Relaxed surfaces of Mg4ZnS5 (R3m)

Miller indices refer to the conventional cell with roughly a = 4.0 Å, c = 48.8 Å. A slab's termination, or an adsorbate's site, needn't be the most stable one. Unless it was free, the lattice is the bulk crystal's, which may come from another functional.

A (11-20) slab (24 Mg, 30 S and 6 Zn atoms), relaxed in r2SCAN:
60
Lattice="6.8624 0 0 2.2875 16.213 0 0 0 24.2251" pbc="T T F"
S 4.593 0.825 7.017
S 2.286 4.13 7.004
S 6.845 7.455 7.001
S 4.541 10.743 7.037
S 2.327 13.749 7.259
Mg 4.382 3.139 7.443
Mg 2.069 6.441 7.43
Mg 6.652 9.769 7.452
Mg 8.969 16.086 7.537
Zn 4.337 12.854 7.766
Mg 3.509 0.055 9.038
Mg 1.212 3.358 9.03
Mg 5.763 6.64 9.009
Mg 3.454 9.902 9.029
S 5.774 4.185 9.111
S 3.46 7.453 9.118
S 1.229 0.909 9.173
S 8.028 10.725 9.171
Zn 8.069 13.067 9.169
S 5.799 13.817 9.253
S 4.659 0.899 11.061
Mg 4.652 3.356 11.141
S 2.342 4.174 11.077
Mg 2.33 6.628 11.146
S 6.882 7.444 11.072
S 4.58 10.716 11.074
S 2.35 13.808 11.142
Mg 0.091 0.062 11.183
Mg 6.879 9.899 11.163
Zn 4.618 13.057 11.185
Mg 3.522 0.062 13.042
Zn 8.049 13.057 13.04
Mg 1.221 3.356 13.084
S 5.774 4.174 13.148
Mg 5.761 6.628 13.079
Mg 3.448 9.899 13.062
S 5.782 13.808 13.083
S 1.228 0.899 13.164
S 3.451 7.444 13.153
S 8.012 10.716 13.152
S 2.368 13.817 14.972
S 4.661 0.909 15.052
S 2.343 4.185 15.114
S 6.891 7.453 15.107
S 4.597 10.725 15.054
Zn 4.637 13.067 15.056
Mg 0.078 0.055 15.187
Mg 4.643 3.358 15.196
Mg 2.332 6.64 15.216
Mg 6.885 9.902 15.196
Zn 7.769 12.854 16.459
Mg 5.538 16.086 16.688
Mg 0.951 3.139 16.782
Mg 5.5 6.441 16.795
Mg 3.221 9.769 16.773
S 5.759 13.749 16.966
S 1.162 0.825 17.208
S 5.717 4.13 17.221
S 3.413 7.455 17.224
S 7.972 10.743 17.188

A (0 1 -1 20) slab (24 Mg, 30 S and 6 Zn atoms), relaxed in r2SCAN with the first 20 atoms held:
60
Lattice="3.962 0 0 0 28.0378 0 0 0 24.3921" pbc="T T F"
S 0 21.111 11.128
Mg 1.981 25.329 11.146
Mg 1.981 2.927 11.185
S 0 4.348 11.212
Mg 1.981 8.564 11.227
Zn 1.981 19.76 11.2
S 0 26.748 11.17
S 0 9.986 11.255
Mg 1.981 14.202 11.27
S 0 15.611 11.28
S 1.981 18.312 13.112
Mg 0 22.53 13.13
Mg 0 0.127 13.169
S 1.981 1.549 13.196
Mg 0 5.765 13.211
S 1.981 7.186 13.239
Zn 0 16.961 13.184
S 1.981 23.949 13.154
Mg 0 11.403 13.254
S 1.981 12.812 13.264
S 0 4.44 7.102
S 0 10.075 7.137
S 0 21.336 7.148
S 0 15.706 7.18
S 0 26.538 7.206
Mg 1.981 3.249 7.517
Mg 1.981 8.881 7.543
Mg 1.981 14.513 7.587
Mg 1.981 20.177 7.65
Zn 1.981 25.524 7.723
Mg 0 0.041 9.101
Zn 0 22.479 9.145
S 1.981 1.491 9.157
Mg 0 5.731 9.152
S 1.981 7.159 9.222
Mg 0 11.364 9.188
Mg 0 17.001 9.229
S 1.981 23.801 9.235
S 1.981 12.791 9.267
S 1.981 18.42 9.287
Zn 1.981 14.215 15.147
S 0 15.53 15.061
S 0 21.103 15.121
S 0 4.329 15.196
Mg 1.981 19.68 15.185
Mg 1.981 25.307 15.23
S 0 26.738 15.164
Mg 1.981 2.905 15.276
Mg 1.981 8.586 15.342
S 0 10.045 15.287
Zn 0 11.903 16.631
Mg 0 17.2 16.799
Mg 0 22.8 16.825
Mg 0 0.394 16.87
Mg 0 6.029 16.896
S 1.981 12.95 17.107
S 1.981 18.379 17.229
S 1.981 1.583 17.302
S 1.981 7.212 17.323
S 1.981 23.988 17.26

A (11-23) slab (24 Mg, 30 S and 6 Zn atoms), relaxed in r2SCAN with the first 24 atoms held:
60
Lattice="6.8624 0 0 -1.1437 16.3336 0 0 0 25.8352" pbc="T T F"
Mg 3.431 9.091 10.71
S 1.144 9.908 10.81
Zn 1.144 12.225 11.093
S 5.719 12.942 11.18
Mg 5.719 15.377 11.478
S 3.431 16.212 11.58
Mg 4.575 2.31 11.877
S 2.287 3.148 11.979
Mg 2.287 5.58 12.277
S 0 6.418 12.379
Mg 0 8.851 12.676
S 4.575 9.667 12.776
Zn 4.575 11.985 13.059
S 2.287 12.702 13.147
Mg 2.287 15.137 13.444
S 0 15.971 13.546
Mg 1.144 2.07 13.843
S 5.719 2.908 13.946
Mg 5.719 5.34 14.243
S 3.431 6.178 14.345
Mg 3.431 8.611 14.643
S 1.144 9.427 14.742
Zn 1.144 11.744 15.026
S 5.719 12.461 15.113
S 5.637 13.338 7.228
S 4.439 0.321 7.472
Mg 5.374 15.668 7.833
S 2.213 3.57 7.895
Zn 0.708 13.23 8.1
Mg 4.329 2.596 8.177
S -0.073 6.8 8.306
Mg 2.044 5.818 8.615
S 4.482 10.036 8.717
Mg -0.279 9.008 9.071
Zn 4.719 12.213 9.176
S 2.436 13.242 9.365
Mg 2.331 15.743 9.494
S 1.133 0.089 9.551
Mg 1.174 2.581 9.853
S 5.724 3.357 9.968
Mg 5.739 5.812 10.271
S 3.438 6.649 10.377
Mg 5.733 14.907 15.527
S 3.465 15.811 15.475
Mg 4.603 1.912 15.937
S 2.299 2.707 15.898
Mg 2.305 5.161 16.338
S 0.018 5.994 16.26
Zn 4.197 11.364 16.481
S 4.534 9.161 16.741
Mg 0.06 8.462 16.843
S 2.231 12.272 16.996
Mg 2.076 14.622 17.035
Mg 0.927 1.52 17.486
S -0.033 15.496 17.584
Mg 5.559 4.838 17.905
S 5.701 2.456 18.003
S 3.422 5.66 18.392
Mg 3.031 8.023 18.407
S 0.98 8.874 18.907

A (0 1 -1 11) slab (32 Mg, 40 S and 8 Zn atoms), relaxed in r2SCAN with the first 28 atoms held:
80
Lattice="7.9241 0 0 1.981 20.5219 0 0 0 25.1632" pbc="T T F"
Mg 1.981 3.697 10.914
Mg 5.943 3.697 10.914
S 3.962 17.061 11.15
S 7.924 17.061 11.15
Mg 1.981 15.71 11.55
Mg 5.943 15.71 11.55
S 1.981 8.366 11.642
S 5.943 8.366 11.642
Mg 3.962 6.998 12.028
Mg 7.924 6.998 12.028
S 1.981 20.177 12.121
S 5.943 20.177 12.121
Zn 3.962 18.905 12.582
Zn 7.924 18.905 12.582
S 3.962 11.67 12.758
S 7.924 11.67 12.758
Mg 1.981 10.302 13.144
Mg 5.943 10.302 13.144
S 1.981 2.959 13.237
S 5.943 2.959 13.237
Mg 3.962 1.594 13.625
Mg 7.924 1.594 13.625
S 1.981 14.958 13.861
S 5.943 14.958 13.861
Mg 3.962 13.607 14.261
Mg 7.924 13.607 14.261
S 3.962 6.263 14.353
S 7.924 6.263 14.353
S 7.929 15.819 7.227
S 3.968 15.926 7.269
S 1.98 7.207 7.724
S 5.942 7.204 7.719
Mg 2.004 14.831 7.967
Mg 5.93 14.83 7.966
Zn 7.933 20.435 8.127
S 1.909 19.24 8.367
S 6.03 19.243 8.365
Mg 3.961 6.269 8.468
Mg 7.923 6.27 8.469
Mg 3.969 17.834 8.721
S 3.962 10.535 8.821
S 7.922 10.533 8.823
Mg 7.929 17.64 8.774
Mg 1.98 9.242 9.076
Mg 5.942 9.238 9.074
S 5.959 1.701 9.489
S 1.996 1.786 9.456
Zn 0.176 0.515 9.956
Zn 3.82 0.519 9.958
S 1.984 13.752 10.12
S 5.939 13.753 10.12
Mg 3.962 12.319 10.325
Mg 7.924 12.324 10.32
S 3.969 5.046 10.58
S 7.917 5.045 10.58
S 4.17 18.038 14.654
S 8.118 18.057 14.65
Mg 1.967 4.856 14.797
Mg 5.925 4.864 14.794
Zn 6.197 16.846 15.197
Zn 2.178 16.911 15.203
Mg 3.965 8.311 15.446
Mg 7.928 8.316 15.442
S 1.986 9.596 15.642
S 5.944 9.595 15.642
S 7.534 0.708 16.009
S 3.652 0.633 16.06
Mg 3.488 19.749 16.219
Mg 7.508 19.577 16.396
Mg 1.987 11.856 16.563
Mg 5.947 11.853 16.564
S 7.928 13.035 16.658
S 3.968 13.052 16.666
Mg 3.823 2.841 16.986
Mg 7.772 2.879 16.984
S 1.848 4.131 17.11
S 5.791 4.152 17.109
S 6.575 17.36 17.514
S 2.377 17.767 17.527
Zn 4.461 17.356 17.722
